Relaxed point defects in SrBi2O4 (C2/m)

Each is one defect in a periodic cell, named by the atoms that it adds and removes. Nearby atoms may have rearranged, and its site needn't be the most stable one. Unless it was free, the lattice is the bulk crystal's, which may come from another functional.

Ta in place of one Bi atom (Bi15O32Sr8Ta, charge +2), loosely relaxed in r2SCAN+rVV10:
56
Lattice="0.4813 -8.6559 -5.9718 -0.4813 -8.6559 5.9718 -9.1273 -2.164 -6.1495" pbc="T T T"
Sr -3.836 -8.629 -7.608
Bi -6.998 -6.526 -7.507
Bi -7.09 -15.152 -7.179
Bi -6.962 -10.839 -7.235
O -5.013 -6.437 -7.088
O -4.947 -10.81 -6.961
O -7.105 -8.566 -6.638
O -7.063 -12.996 -6.52
O -1.32 -10.82 -5.351
O -7.428 -6.11 -5.418
O -7.519 -2.576 -5.355
O -7.596 -15.257 -5.05
O -7.404 -10.721 -5.08
O -3.525 -8.632 -5.148
O -3.623 -12.978 -4.94
Bi -1.542 -8.638 -4.751
Bi -7.78 -8.576 -4.614
Sr -4.676 -6.442 -4.579
Bi -7.842 -17.416 -4.543
Bi -7.936 -12.961 -4.48
Sr -4.719 -10.743 -4.469
Sr -4.774 -15.191 -4.4
Bi -7.848 -4.374 -4.239
O -6.03 -8.513 -3.555
O -6.058 -17.429 -3.526
O -5.964 -4.328 -3.459
O -6.252 -13.063 -3.309
O -2.705 -2.099 -2.674
O -2.994 -15.216 -2.6
O -3.057 -10.758 -2.601
O -3.142 -6.456 -2.554
O -9.263 -13.064 -2.069
Sr -4.251 -12.964 -1.708
Bi -1.211 -15.181 -1.595
Bi -1.258 -10.754 -1.622
Sr -4.378 -8.632 -1.586
Bi -1.336 -6.433 -1.593
Sr -4.432 -4.439 -1.479
Bi -7.539 -10.81 -1.447
Ta -1.421 -2.176 -1.337
O -1.534 -13.001 -1.055
O -5.558 -10.895 -1.033
O -1.615 -8.585 -1.009
O -1.549 -17.502 -0.941
O -5.582 -6.555 -0.857
O -1.739 -4.137 -0.94
O -7.696 -8.784 -0.613
O -1.8 -15.189 0.449
O -1.912 -10.794 0.409
O -1.927 -6.423 0.452
O -3.972 -12.983 0.774
O -4.041 -8.667 0.897
Bi -1.97 -12.95 1.099
Bi -2.033 -8.644 1.159
Bi -2.087 -4.349 1.26
Sr -5.128 -10.875 1.442

Ta in place of one Bi atom (Bi15O32Sr8Ta), loosely relaxed in r2SCAN+rVV10:
56
Lattice="0.4813 -8.6559 -5.9718 -0.4813 -8.6559 5.9718 -9.1273 -2.164 -6.1495" pbc="T T T"
Sr -3.982 -8.499 -7.533
Bi -7.021 -15.126 -7.332
Bi -6.977 -10.868 -7.328
O -4.954 -10.768 -7.051
Bi -7.175 -6.383 -7.051
O -5.135 -6.395 -6.847
O -6.971 -12.997 -6.633
O -7.278 -8.626 -6.592
O -1.348 -10.805 -5.414
O -7.338 -15.156 -5.174
O -7.319 -10.848 -5.179
O -3.512 -12.988 -5.138
O -3.545 -8.631 -5.08
O -7.418 -2.086 -4.978
O -7.466 -6.589 -4.898
Bi -1.552 -8.641 -4.76
Bi -7.778 -17.235 -4.466
Sr -4.696 -15.158 -4.546
Bi -7.775 -12.997 -4.531
Sr -4.716 -10.845 -4.525
Bi -7.783 -8.759 -4.478
Bi -7.805 -4.318 -4.517
Sr -4.745 -6.475 -4.401
O -5.921 -17.252 -3.573
O -6.006 -12.989 -3.465
O -5.963 -8.755 -3.516
O -5.968 -4.317 -3.507
O -3.027 -10.834 -2.616
O -3.007 -6.447 -2.582
O -2.893 -2.22 -2.643
O -3.121 -15.157 -2.542
Bi -1.205 -10.842 -1.654
Bi -1.275 -15.192 -1.626
Sr -4.341 -12.984 -1.6
Sr -4.323 -8.734 -1.631
Bi -1.208 -6.454 -1.598
Sr -4.392 -4.382 -1.612
Ta -1.506 -2.149 -1.431
Bi -7.595 -10.84 -1.154
O -1.522 -8.626 -1.051
O -5.488 -6.582 -1.076
O -1.66 -17.484 -0.992
O -1.56 -13.03 -1.042
O -1.535 -4.13 -0.965
O -5.564 -10.853 -0.918
O -7.863 -8.679 -0.645
O -1.817 -15.204 0.431
O -1.84 -10.829 0.406
O -1.829 -6.432 0.44
O -3.948 -8.678 0.837
O -3.973 -12.98 0.878
Bi -1.966 -12.974 1.128
Bi -1.941 -8.688 1.103
Bi -2.003 -4.32 1.199
Sr -5.194 -10.805 1.528
O -0.383 -10.748 3.681

Ta in place of one Bi atom (Bi15O32Sr8Ta, charge -2), loosely relaxed in r2SCAN+rVV10:
56
Lattice="0.4813 -8.6559 -5.9718 -0.4813 -8.6559 5.9718 -9.1273 -2.164 -6.1495" pbc="T T T"
O -7.836 -11.73 -8.248
Sr -3.798 -8.72 -7.714
O -7.494 -8.826 -7.51
Bi -7.112 -6.392 -7.441
O -5.081 -6.573 -7.216
Bi -7.307 -15.144 -6.971
Ta -7.051 -10.567 -7.02
O -5.204 -10.811 -6.936
O -7.085 -4.387 -6.534
O -1.282 -10.879 -5.452
O -3.529 -8.724 -5.253
O -7.579 -10.73 -5.241
O -7.351 -6.651 -5.24
O -3.592 -12.989 -5.067
O -7.392 -2.295 -5.087
Bi -1.54 -8.729 -4.847
Sr -4.688 -6.541 -4.647
Bi -7.828 -13.044 -4.479
O -7.434 -15.3 -4.39
Sr -4.825 -15.188 -4.367
Sr -4.795 -10.785 -4.412
Bi -7.711 -4.365 -4.354
Bi -7.798 -17.475 -4.283
Bi -7.834 -8.138 -3.782
O -5.849 -17.554 -3.643
O -5.807 -4.447 -3.611
O -5.841 -8.648 -3.51
O -6.012 -12.799 -3.41
O -3.028 -15.158 -2.595
O -3.079 -10.786 -2.609
O -3.215 -6.515 -2.571
O -3.092 -2.238 -2.562
Sr -4.319 -12.968 -1.678
Bi -1.232 -10.786 -1.658
Bi -1.334 -6.502 -1.687
Bi -1.223 -15.199 -1.596
Sr -4.419 -4.417 -1.584
Bi -1.25 -2.246 -1.616
Sr -4.399 -8.588 -1.515
Bi -7.538 -10.96 -1.27
O -1.664 -8.656 -1.054
O -1.604 -17.372 -1.02
O -1.566 -13.022 -1.043
O -5.524 -10.79 -0.995
O -1.741 -4.366 -1.016
O -5.717 -6.469 -0.832
O -7.942 -8.658 -0.509
O -1.841 -10.827 0.417
O -1.879 -6.509 0.396
O -1.845 -15.19 0.461
O -3.949 -13.04 0.748
O -3.949 -8.647 0.941
Bi -1.952 -12.995 1.089
Bi -1.923 -8.64 1.12
Bi -2.059 -4.383 1.154
Sr -5.139 -10.907 1.432

Ta in place of one Bi atom (Bi15O32Sr8Ta, charge +1, atomic moments summing to 0.7 μB), loosely relaxed in r2SCAN+rVV10:
56
Lattice="0.4813 -8.6559 -5.9718 -0.4813 -8.6559 5.9718 -9.1273 -2.164 -6.1495" pbc="T T T"
Sr -3.906 -8.563 -7.557
Bi -7.018 -15.086 -7.295
Bi -6.954 -10.907 -7.313
Bi -7.103 -6.577 -7.252
O -4.935 -10.799 -7.026
O -1.187 -8.832 -6.935
O -5.102 -6.421 -6.922
O -7.192 -8.659 -6.635
O -6.985 -12.989 -6.548
O -1.324 -10.813 -5.374
O -7.367 -10.805 -5.157
O -7.432 -2.175 -5.178
O -7.414 -15.172 -5.13
O -3.534 -12.989 -5.096
O -3.574 -8.636 -5.081
O -7.462 -6.491 -5.124
Bi -1.58 -8.633 -4.741
Bi -7.791 -17.294 -4.518
Sr -4.726 -15.154 -4.51
Bi -7.818 -12.982 -4.481
Sr -4.731 -10.842 -4.503
Bi -7.805 -8.702 -4.54
Sr -4.746 -6.467 -4.454
Bi -7.825 -4.306 -4.48
O -5.979 -17.308 -3.541
O -6.043 -8.698 -3.478
O -6.016 -4.312 -3.464
O -6.051 -12.976 -3.431
O -2.778 -2.193 -2.657
O -3.092 -15.167 -2.558
O -3.037 -10.821 -2.612
O -3.031 -6.459 -2.593
O -9.336 -12.937 -2.177
Bi -1.274 -15.187 -1.603
Sr -4.309 -12.979 -1.625
Bi -1.229 -10.831 -1.635
Sr -4.314 -8.684 -1.624
Bi -1.241 -6.467 -1.596
Sr -4.346 -4.386 -1.59
Ta -1.448 -2.155 -1.364
Bi -7.526 -10.688 -1.335
O -1.578 -13.028 -1.031
O -5.536 -10.845 -0.959
O -1.565 -8.625 -1.037
O -5.493 -6.543 -1.021
O -1.581 -4.142 -0.951
O -7.755 -8.641 -0.66
O -1.839 -15.198 0.448
O -1.873 -10.825 0.415
O -1.848 -6.443 0.444
O -4.002 -12.983 0.869
O -3.985 -8.667 0.857
Bi -1.991 -12.972 1.137
Bi -1.977 -8.681 1.123
Bi -2.022 -4.343 1.22
Sr -5.17 -10.814 1.497

Ta in place of one Bi atom (Bi15O32Sr8Ta, charge +2), loosely relaxed in HSE06:
56
Lattice="0.4813 -8.6559 -5.9718 -0.4813 -8.6559 5.9718 -9.1273 -2.164 -6.1495" pbc="T T T"
Sr -3.855 -8.633 -7.6
Bi -7.025 -6.538 -7.451
Bi -6.988 -10.838 -7.199
Bi -7.116 -15.152 -7.143
O -5.054 -6.444 -7.062
O -4.987 -10.813 -6.941
O -7.155 -8.562 -6.62
O -7.113 -12.995 -6.516
O -7.441 -6.102 -5.383
O -1.289 -10.82 -5.343
O -7.532 -2.588 -5.319
O -3.489 -8.631 -5.16
O -7.409 -10.72 -5.07
O -7.599 -15.257 -5.038
O -3.589 -12.98 -4.962
Bi -1.513 -8.625 -4.792
Bi -7.758 -8.589 -4.584
Sr -4.644 -6.437 -4.578
Bi -7.817 -17.398 -4.514
Bi -7.912 -12.962 -4.467
Sr -4.692 -10.743 -4.471
Sr -4.742 -15.197 -4.41
Bi -7.814 -4.374 -4.197
O -6.024 -17.429 -3.557
O -5.999 -8.515 -3.585
O -5.93 -4.329 -3.474
O -6.205 -13.058 -3.366
O -3.037 -15.219 -2.562
O -3.106 -10.757 -2.568
O -2.732 -2.103 -2.65
O -3.174 -6.452 -2.521
O -9.282 -13.07 -2.072
Sr -4.288 -12.965 -1.702
Bi -1.289 -10.755 -1.666
Bi -1.242 -15.183 -1.618
Sr -4.4 -8.625 -1.587
Bi -1.36 -6.43 -1.613
Sr -4.45 -4.439 -1.474
Bi -7.57 -10.804 -1.393
Ta -1.428 -2.178 -1.332
O -1.534 -13.001 -1.092
O -5.6 -10.888 -1.011
O -1.603 -8.584 -1.046
O -1.55 -17.499 -0.949
O -1.746 -4.141 -0.941
O -5.619 -6.551 -0.849
O -7.743 -8.79 -0.592
O -1.758 -15.179 0.429
O -1.86 -10.793 0.372
O -1.883 -6.431 0.434
O -3.939 -12.981 0.755
O -3.998 -8.668 0.865
Bi -1.941 -12.942 1.048
Bi -1.998 -8.653 1.105
Bi -2.065 -4.36 1.224
Sr -5.094 -10.874 1.434

Ta in place of one Bi atom (Bi15O32Sr8Ta, charge +1, atomic moments summing to 0.7 μB), loosely relaxed in HSE06:
56
Lattice="0.4813 -8.6559 -5.9718 -0.4813 -8.6559 5.9718 -9.1273 -2.164 -6.1495" pbc="T T T"
Sr -3.932 -8.562 -7.55
Bi -7.043 -15.094 -7.251
Bi -6.972 -10.901 -7.277
Bi -7.139 -6.582 -7.193
O -4.965 -10.802 -7.013
O -5.149 -6.425 -6.905
O -7.223 -8.655 -6.609
O -7.025 -12.989 -6.548
O -1.303 -10.811 -5.372
O -7.416 -15.171 -5.112
O -3.503 -12.992 -5.114
O -7.36 -10.807 -5.146
O -3.537 -8.629 -5.101
O -7.472 -6.501 -5.08
O -7.447 -2.172 -5.125
Bi -1.554 -8.621 -4.784
Bi -7.766 -17.286 -4.487
Sr -4.695 -15.162 -4.515
Bi -7.788 -12.98 -4.478
Sr -4.702 -10.836 -4.507
Bi -7.778 -8.712 -4.511
Sr -4.719 -6.463 -4.463
Bi -7.795 -4.311 -4.441
O -5.946 -17.305 -3.567
O -6.011 -12.98 -3.478
O -6.008 -8.701 -3.507
O -5.976 -4.312 -3.493
O -3.085 -10.818 -2.578
O -3.068 -6.457 -2.56
O -2.8 -2.187 -2.647
O -3.13 -15.172 -2.522
O -9.361 -12.941 -2.188
Bi -1.261 -10.83 -1.676
Bi -1.303 -15.186 -1.624
Sr -4.348 -12.979 -1.625
Sr -4.339 -8.68 -1.619
Bi -1.269 -6.465 -1.619
Sr -4.372 -4.393 -1.584
Ta -1.46 -2.154 -1.367
Bi -7.562 -10.693 -1.265
O -1.579 -13.025 -1.067
O -1.556 -8.622 -1.072
O -1.669 -17.483 -0.97
O -5.531 -6.544 -1.004
O -1.594 -4.143 -0.962
O -5.581 -10.842 -0.934
O -7.784 -8.652 -0.627
O -1.797 -15.188 0.428
O -1.824 -10.822 0.377
O -1.805 -6.447 0.423
O -3.965 -12.98 0.84
O -3.941 -8.667 0.831
Bi -1.963 -12.961 1.085
Bi -1.943 -8.688 1.074
Bi -2.002 -4.352 1.179
Sr -5.138 -10.814 1.493

Ta in place of one Bi atom (Bi15O32Sr8Ta), loosely relaxed in HSE06:
56
Lattice="0.4813 -8.6559 -5.9718 -0.4813 -8.6559 5.9718 -9.1273 -2.164 -6.1495" pbc="T T T"
Sr -4.016 -8.498 -7.527
Bi -7.047 -15.132 -7.29
Bi -7.002 -10.86 -7.287
O -4.99 -10.767 -7.033
Bi -7.209 -6.388 -6.996
O -5.182 -6.396 -6.833
O -7.014 -12.996 -6.624
O -7.314 -8.624 -6.563
O -1.317 -10.804 -5.406
O -7.34 -15.156 -5.154
O -3.481 -12.99 -5.158
O -7.318 -10.85 -5.16
O -3.51 -8.624 -5.101
O -7.471 -6.593 -4.863
O -7.428 -2.085 -4.938
Bi -1.527 -8.63 -4.8
Sr -4.664 -15.167 -4.551
Bi -7.741 -12.997 -4.525
Sr -4.69 -10.84 -4.526
Bi -7.76 -8.762 -4.454
Bi -7.778 -4.32 -4.475
Bi -7.754 -17.233 -4.445
Sr -4.718 -6.469 -4.412
O -5.893 -17.253 -3.603
O -5.962 -12.996 -3.511
O -5.933 -8.754 -3.547
O -5.923 -4.315 -3.539
O -3.079 -10.834 -2.578
O -2.924 -2.214 -2.618
O -3.158 -15.162 -2.504
O -3.044 -6.444 -2.547
Bi -1.238 -10.842 -1.697
Bi -1.305 -15.193 -1.646
Sr -4.378 -12.983 -1.6
Sr -4.352 -8.729 -1.628
Bi -1.235 -6.454 -1.621
Sr -4.42 -4.385 -1.61
Ta -1.519 -2.149 -1.429
O -1.556 -13.029 -1.079
Bi -7.628 -10.84 -1.094
O -1.516 -8.625 -1.086
O -5.528 -6.582 -1.058
O -1.667 -17.481 -0.997
O -1.548 -4.133 -0.974
O -5.61 -10.849 -0.9
O -7.886 -8.689 -0.614
O -1.773 -15.195 0.411
O -1.782 -10.827 0.367
O -1.781 -6.438 0.42
O -3.927 -12.975 0.845
O -3.903 -8.679 0.811
Bi -1.93 -12.966 1.074
Bi -1.905 -8.695 1.052
Bi -1.981 -4.33 1.16
Sr -5.165 -10.807 1.521
O -0.409 -10.755 3.679
